Relaxed surfaces of MgHgSeS (P3m1)

Miller indices refer to the conventional cell with roughly a = 4.2 Å, c = 6.9 Å. A slab's termination, or an adsorbate's site, needn't be the most stable one. Unless it was free, the lattice is the bulk crystal's, which may come from another functional.

A (11-20) slab (7 Hg, 7 Mg, 7 S and 7 Se atoms), relaxed in r2SCAN:
28
Lattice="6.8502 0 0 0 7.2567 0 0 0 26.8889" pbc="T T F"
Se 4.27 0.24 6.759
S 0.592 4.729 7.339
Hg 2.864 5.511 7.401
Mg 6.446 6.839 7.847
Hg 3.34 1.271 9.045
Se 4.278 3.737 9.05
S 0.719 1.127 9.367
Mg 0.023 3.515 9.372
Se 4.307 7.254 11.233
Hg 3.303 4.754 11.275
S 0.712 4.785 11.397
Mg 0.071 7.192 11.442
Hg 3.372 1.13 13.444
S 0.759 1.175 13.444
Mg 0.074 3.567 13.444
Se 4.314 3.62 13.444
Mg 0.071 7.192 15.447
S 0.712 4.785 15.492
Hg 3.303 4.754 15.614
Se 4.307 7.254 15.656
S 0.719 1.127 17.522
Mg 0.023 3.515 17.517
Hg 3.34 1.271 17.844
Se 4.278 3.737 17.839
Mg 6.446 6.839 19.042
Hg 2.864 5.511 19.488
S 0.592 4.729 19.55
Se 4.27 0.24 20.13

A (10-10) slab (4 Hg, 4 Mg, 4 S and 4 Se atoms), relaxed in r2SCAN with the first 8 atoms held:
16
Lattice="4.1896 0 0 0 6.8502 0 0 0 26.4144" pbc="T T F"
Se 2.095 4.252 10.788
Mg 2.095 6.848 10.788
S 0 0.63 11.998
Hg 0 3.19 11.998
Se 0 4.252 14.417
Mg 0 6.848 14.417
S 2.095 0.63 15.626
Hg 2.095 3.19 15.626
Se 0 4.172 6.775
Mg 0 6.478 7.769
Hg 2.095 3.51 8.207
S 2.095 0.688 8.442
Mg 2.095 6.757 18.022
Se 2.095 4.152 18.155
Hg 0 2.705 18.705
S 0 0.361 19.164

A (01-13) slab (14 Hg, 14 Mg, 14 S and 14 Se atoms), relaxed in r2SCAN with the first 22 atoms held:
56
Lattice="8.3793 0 0 -2.0948 12.8611 0 0 0 27.8479" pbc="T T F"
Mg 2.095 3.07 11.15
Mg 6.284 3.07 11.15
S 0 4.43 11.259
S 4.19 4.43 11.259
Se 2.095 11.477 11.415
Se 6.284 11.477 11.415
Hg 0 11.935 12.958
Hg 4.19 11.935 12.958
Mg 0 6.141 13.083
Mg 4.19 6.141 13.083
S 2.095 7.501 13.192
S 6.284 7.501 13.192
Se 2.095 1.687 13.347
Se 6.284 1.687 13.347
Hg 0 2.145 14.89
Hg 4.19 2.145 14.89
Mg 2.095 9.211 15.015
Mg 6.284 9.211 15.015
S 0 10.572 15.124
S 4.19 10.572 15.124
Se 0 4.758 15.28
Se 4.19 4.758 15.28
Se 6.284 4.973 7.183
Se 2.094 5.428 7.237
S 2.107 11.277 7.487
S 6.277 11.292 7.483
Hg 2.097 3.127 7.943
Mg 4.198 10.213 7.917
Mg -0.003 10.278 7.981
Hg -0.224 5.469 8.77
Hg 4.413 5.47 8.772
Mg 4.354 0.099 9.196
Mg 8.219 0.104 9.199
S 2.097 1.265 9.417
S 6.285 1.483 9.36
Se 0.004 8.19 9.46
Se 4.187 8.18 9.467
Hg 2.093 8.841 10.898
Hg 6.288 8.842 10.889
Hg 6.291 4.991 16.871
Hg 2.088 5.05 16.864
Mg -0.046 12.27 16.918
Mg 4.234 12.28 16.911
S 0.004 0.735 17.012
S 4.185 0.653 17.049
Se 6.285 7.75 17.22
Se 2.099 7.826 17.297
Hg -0.036 8.975 18.185
Hg 4.231 8.984 18.186
Mg 4.183 2.731 18.314
Mg 0.005 2.73 18.373
S 2.103 3.691 18.982
S 6.275 3.66 18.996
Se -0.345 11.241 19.407
Se 4.534 11.252 19.403
Hg 2.095 11.353 19.593

A (01-12) slab (12 Hg, 12 Mg, 12 S and 12 Se atoms), relaxed in r2SCAN with the first 20 atoms held:
48
Lattice="8.3793 0 0 0 9.9792 0 0 0 29.264" pbc="T T F"
S 0 3.95 11.512
S 4.19 3.95 11.512
Hg 2.095 8.346 12.141
Hg 6.284 8.346 12.141
Se 2.095 0.855 13.029
Se 6.284 0.855 13.029
Mg 0 5.275 13.632
Mg 4.19 5.275 13.632
S 2.095 6.589 14.003
S 6.284 6.589 14.003
Hg 0 1.005 14.632
Hg 4.19 1.005 14.632
Se 0 3.493 15.52
Se 4.19 3.493 15.52
Mg 2.095 7.914 16.123
Mg 6.284 7.914 16.123
S 0 9.227 16.494
S 4.19 9.227 16.494
Hg 2.095 3.644 17.123
Hg 6.284 3.644 17.123
Se 6.284 5.382 7.593
Se 2.095 5.643 7.754
Hg 2.095 3.272 8.116
S 6.284 1.479 9.076
S 2.095 1.176 9.239
Hg 4.434 5.408 9.28
Hg 8.135 5.408 9.28
Mg 4.369 0.174 9.5
Mg 8.2 0.174 9.5
Se 0.008 7.918 10.547
Se 4.181 7.918 10.547
Mg 6.284 2.71 11.182
Mg 2.095 2.728 11.345
Se 6.284 6.146 18.024
Se 2.095 6.15 18.139
Mg 4.229 0.483 18.652
Mg 8.34 0.483 18.652
S 2.095 1.755 18.89
S 6.284 1.817 18.87
Hg 4.28 6.471 19.817
Hg 8.289 6.471 19.817
Mg 2.095 3.744 20.355
Mg 6.284 3.628 20.507
Se 4.532 8.942 20.768
Se 8.037 8.942 20.768
Hg 2.095 8.966 20.948
S 0.006 4.423 21.283
S 4.183 4.423 21.283
